Relaxed point defects in ZnCN2 (I-4m2)

Each is one defect in a periodic cell, named by the atoms that it adds and removes. Nearby atoms may have rearranged, and its site needn't be the most stable one. Unless it was free, the lattice is the bulk crystal's, which may come from another functional.

Zn in place of one N atom (C16N31Zn17, charge +2, atomic moments summing to 0.6 μB), loosely relaxed in r2SCAN:
64
Lattice="6.7029 6.7029 0 -6.7029 6.7029 0 0 6.7029 9.2521" pbc="T T T"
Zn -3.278 6.724 0.023
Zn -0.004 6.762 0.026
Zn -3.273 10.031 0.025
Zn -0.003 10.003 0.027
Zn -1.195 1.683 0.492
N 3.481 8.38 1.012
N 3.364 4.989 1.116
N -3.339 5.065 1.117
N 0.03 5.08 1.119
N -3.385 8.377 1.103
N 0.019 8.381 1.127
N 0.028 11.685 1.117
C 0.011 5.045 2.346
C -3.328 5.066 2.343
C -3.392 8.377 2.329
C -0.056 8.379 2.349
C 3.328 8.379 2.252
C -3.328 11.69 2.342
C 0.009 11.716 2.343
C 6.158 8.381 2.469
N 3.235 8.378 3.458
N 0.045 15.081 3.489
N -0.002 5.027 3.567
N -3.4 8.377 3.555
N -0.106 8.378 3.571
N -3.324 11.681 3.566
N -0.005 11.731 3.565
N 3.38 11.777 3.567
Zn 1.566 8.378 4.603
Zn -5.008 11.712 4.609
Zn 1.69 11.743 4.607
Zn -1.668 5.048 4.655
Zn -1.757 8.377 4.657
Zn 4.811 8.376 4.708
Zn -1.67 11.705 4.655
Zn 1.684 15.079 4.666
N 1.714 6.712 5.652
N 1.714 10.043 5.653
N -5.071 10.052 5.71
N 5.002 10.051 5.703
N -1.703 13.404 5.704
N 1.63 13.404 5.709
N -1.688 6.715 5.809
N -1.687 10.039 5.81
C 1.77 10.07 6.871
C -4.933 13.389 6.87
C -1.663 13.407 6.933
C 1.642 13.401 6.932
C -1.661 16.753 6.932
C 1.643 16.759 6.932
C -1.671 10.026 7.024
C 5.029 13.433 7.023
N 1.822 10.117 8.099
N -4.883 13.344 8.098
N -1.634 13.396 8.156
N 1.642 13.394 8.159
N -1.632 16.766 8.155
N 1.642 16.769 8.16
N -1.66 10.039 8.271
N 5.04 13.423 8.271
Zn 0.19 10.393 9.06
Zn -6.515 13.084 9.064
Zn -3.454 10.181 9.243
Zn 3.245 13.284 9.248

Zn in place of one N atom (C16N31Zn17, charge -2, atomic moments summing to 0.5 μB), loosely relaxed in r2SCAN:
64
Lattice="6.7029 6.7029 0 -6.7029 6.7029 0 0 6.7029 9.2521" pbc="T T T"
Zn -0.126 6.688 0.015
Zn -0.127 10.071 0.017
Zn 3.236 6.832 0.088
Zn 3.233 9.93 0.084
N -0.039 5.016 1.046
N -0.23 8.379 1.039
N -0.038 11.745 1.045
N -3.447 5.031 1.052
N 3.255 5.025 1.051
N -3.566 8.379 1.082
N 2.98 8.381 1.222
Zn 5.782 8.375 1.471
C -0.033 8.38 2.245
C 3.909 8.38 2.221
C -3.318 5.037 2.267
C 0.063 4.997 2.262
C -3.372 8.38 2.294
C -3.319 11.723 2.266
C 0.065 11.765 2.26
C 0.216 15.082 3.03
N 0.14 4.937 3.492
N -3.179 8.38 3.504
N 0.127 8.381 3.457
N 3.639 8.382 3.497
N -3.218 11.719 3.489
N 3.486 11.747 3.49
N 0.143 11.826 3.49
N 0.253 15.084 4.227
Zn 1.91 8.384 4.343
Zn -1.543 5.007 4.558
Zn -1.465 8.381 4.596
Zn -4.89 11.74 4.571
Zn -1.542 11.748 4.554
Zn 1.815 11.727 4.573
Zn -1.697 15.085 4.82
Zn -4.579 8.383 4.887
N -1.524 6.698 5.622
N 1.768 6.748 5.603
N 1.767 10.017 5.605
N -1.523 10.062 5.624
N 5.071 10.14 5.788
N -4.716 10.151 5.781
N -1.632 13.322 5.787
N 1.99 13.317 5.782
C 1.649 6.712 6.822
C -1.757 10.129 6.836
C 1.649 10.051 6.824
C 4.944 13.333 6.833
C -4.981 10.123 6.982
C 4.961 10.109 7.006
C 1.725 13.343 6.983
C -1.742 13.352 7.005
N 1.538 10.095 8.048
N -1.923 10.213 8.039
N 4.776 13.248 8.036
N -5.166 13.367 8.046
N -1.832 13.424 8.224
N 1.529 13.394 8.184
N -1.83 16.74 8.225
N 1.527 16.772 8.183
Zn -0.155 6.88 9.148
Zn -0.151 9.88 9.156
Zn 3.145 10.065 9.231
Zn -3.562 13.396 9.232

One Zn vacancy (C32N64Zn31, charge -2), relaxed in r2SCAN:
127
Lattice="-6.7029 -6.7029 -9.2521 -6.7029 6.7029 -9.2521 6.7029 -6.7029 -9.2521" pbc="T T T"
N -6.703 -5.076 -24.102
Zn -5.031 -8.367 -23.13
Zn -5.031 -5.04 -23.129
N -4.937 -6.703 -22.007
N -8.408 -3.344 -22.035
N -4.997 -3.344 -22.035
C -4.985 -6.703 -20.786
C -8.394 -3.342 -20.811
C -5.012 -3.342 -20.811
N -1.68 -10.009 -19.601
N -5.023 -6.703 -19.559
N -1.679 -6.703 -19.594
N -1.681 -3.397 -19.601
N -8.383 -3.347 -19.584
N -5.024 -3.347 -19.584
Zn -3.346 -6.703 -18.491
Zn -6.703 -3.346 -18.516
Zn -3.339 -3.339 -18.503
Zn -10.084 0 -18.493
Zn -6.703 0 -18.5
Zn -3.32 0 -18.492
N -3.346 -8.382 -17.424
N 0 -8.35 -17.421
N 0 -5.055 -17.421
N -6.703 -5.022 -17.449
N -3.346 -5.023 -17.424
N -10.008 -1.681 -17.407
N -6.702 -1.679 -17.415
N -3.395 -1.68 -17.407
N 0.002 -11.527 -17.286
N 0.003 -1.878 -17.286
C -3.342 -8.394 -16.197
C 0 -8.363 -16.198
C -6.703 -4.985 -16.221
C -3.342 -5.012 -16.197
C 0 -5.044 -16.198
C -10.035 -1.678 -16.183
C -6.703 -1.67 -16.19
C -3.371 -1.678 -16.184
C -10.035 1.678 -16.183
C -6.703 1.67 -16.19
C -3.371 1.678 -16.183
C 0.001 -11.624 -16.094
C 0.001 -1.782 -16.094
N -3.344 -8.409 -14.974
N 0 -8.382 -14.969
N -3.344 -4.998 -14.974
N 0 -5.025 -14.969
N -6.703 -4.938 -15.001
N -10.047 -1.671 -14.957
N -6.703 -1.655 -14.965
N -3.359 -1.671 -14.957
N -10.047 1.671 -14.957
N -6.703 1.655 -14.965
N -3.359 1.67 -14.957
N 0 -1.629 -14.85
Zn -1.676 -8.379 -13.878
Zn 1.676 -8.379 -13.878
Zn -8.367 -5.031 -13.877
Zn -5.04 -5.031 -13.877
Zn -1.676 -5.027 -13.878
Zn 1.676 -5.027 -13.878
Zn -8.379 -1.676 -13.878
Zn -5.027 -1.676 -13.878
Zn -1.672 -1.663 -13.877
Zn -8.379 1.676 -13.878
Zn -5.027 1.676 -13.878
Zn -1.672 1.663 -13.877
N -5.074 -6.703 -12.905
N -1.678 -6.703 -12.788
N 1.678 -6.703 -12.788
N -1.706 -3.359 -12.782
N 1.706 -3.359 -12.782
N -8.373 -3.344 -12.799
N -5.032 -3.344 -12.8
N -8.358 0 -12.792
N -5.048 0 -12.792
N -1.766 0 -12.755
N -8.373 3.344 -12.799
N -5.032 3.344 -12.8
C -4.921 -6.703 -11.66
C 4.922 -6.703 -11.66
C -1.659 -6.703 -11.558
C 1.66 -6.703 -11.558
C -1.691 -3.362 -11.559
C 1.691 -3.362 -11.559
C -8.381 -3.332 -11.573
C -5.025 -3.332 -11.573
C -8.373 0 -11.566
C -5.033 0 -11.566
C -8.381 3.332 -11.572
C -5.025 3.332 -11.573
C -1.719 0 -11.534
N -4.826 -6.704 -10.468
N 4.828 -6.703 -10.468
N -1.648 -6.703 -10.336
N 1.649 -6.703 -10.336
N -1.68 -3.357 -10.332
N 1.679 -3.357 -10.332
N -5.023 -3.306 -10.349
N -5.024 0 -10.342
N -1.681 -0.001 -10.307
N -5.023 3.305 -10.349
Zn -6.703 -3.381 -9.262
Zn -3.364 -3.364 -9.251
Zn 0 -3.357 -9.264
Zn 3.364 -3.364 -9.251
Zn -6.703 0 -9.256
Zn 0 0 -9.251
Zn -6.703 3.381 -9.262
Zn -3.364 3.364 -9.252
Zn -3.357 0 -9.239
N -3.305 -5.023 -8.155
N 0.001 -5.024 -8.163
N 3.307 -5.022 -8.155
N -3.357 -1.68 -8.172
N 0 -1.681 -8.196
N -3.357 1.68 -8.172
C 0 -1.718 -6.969
C -3.362 -1.691 -6.945
C -3.362 1.691 -6.945
N 0 -1.765 -5.748
N -3.359 -1.706 -5.722
N -3.359 1.705 -5.722
Zn -1.664 -1.672 -4.625
Zn 1.663 -1.672 -4.625
N -1.63 0 -3.653
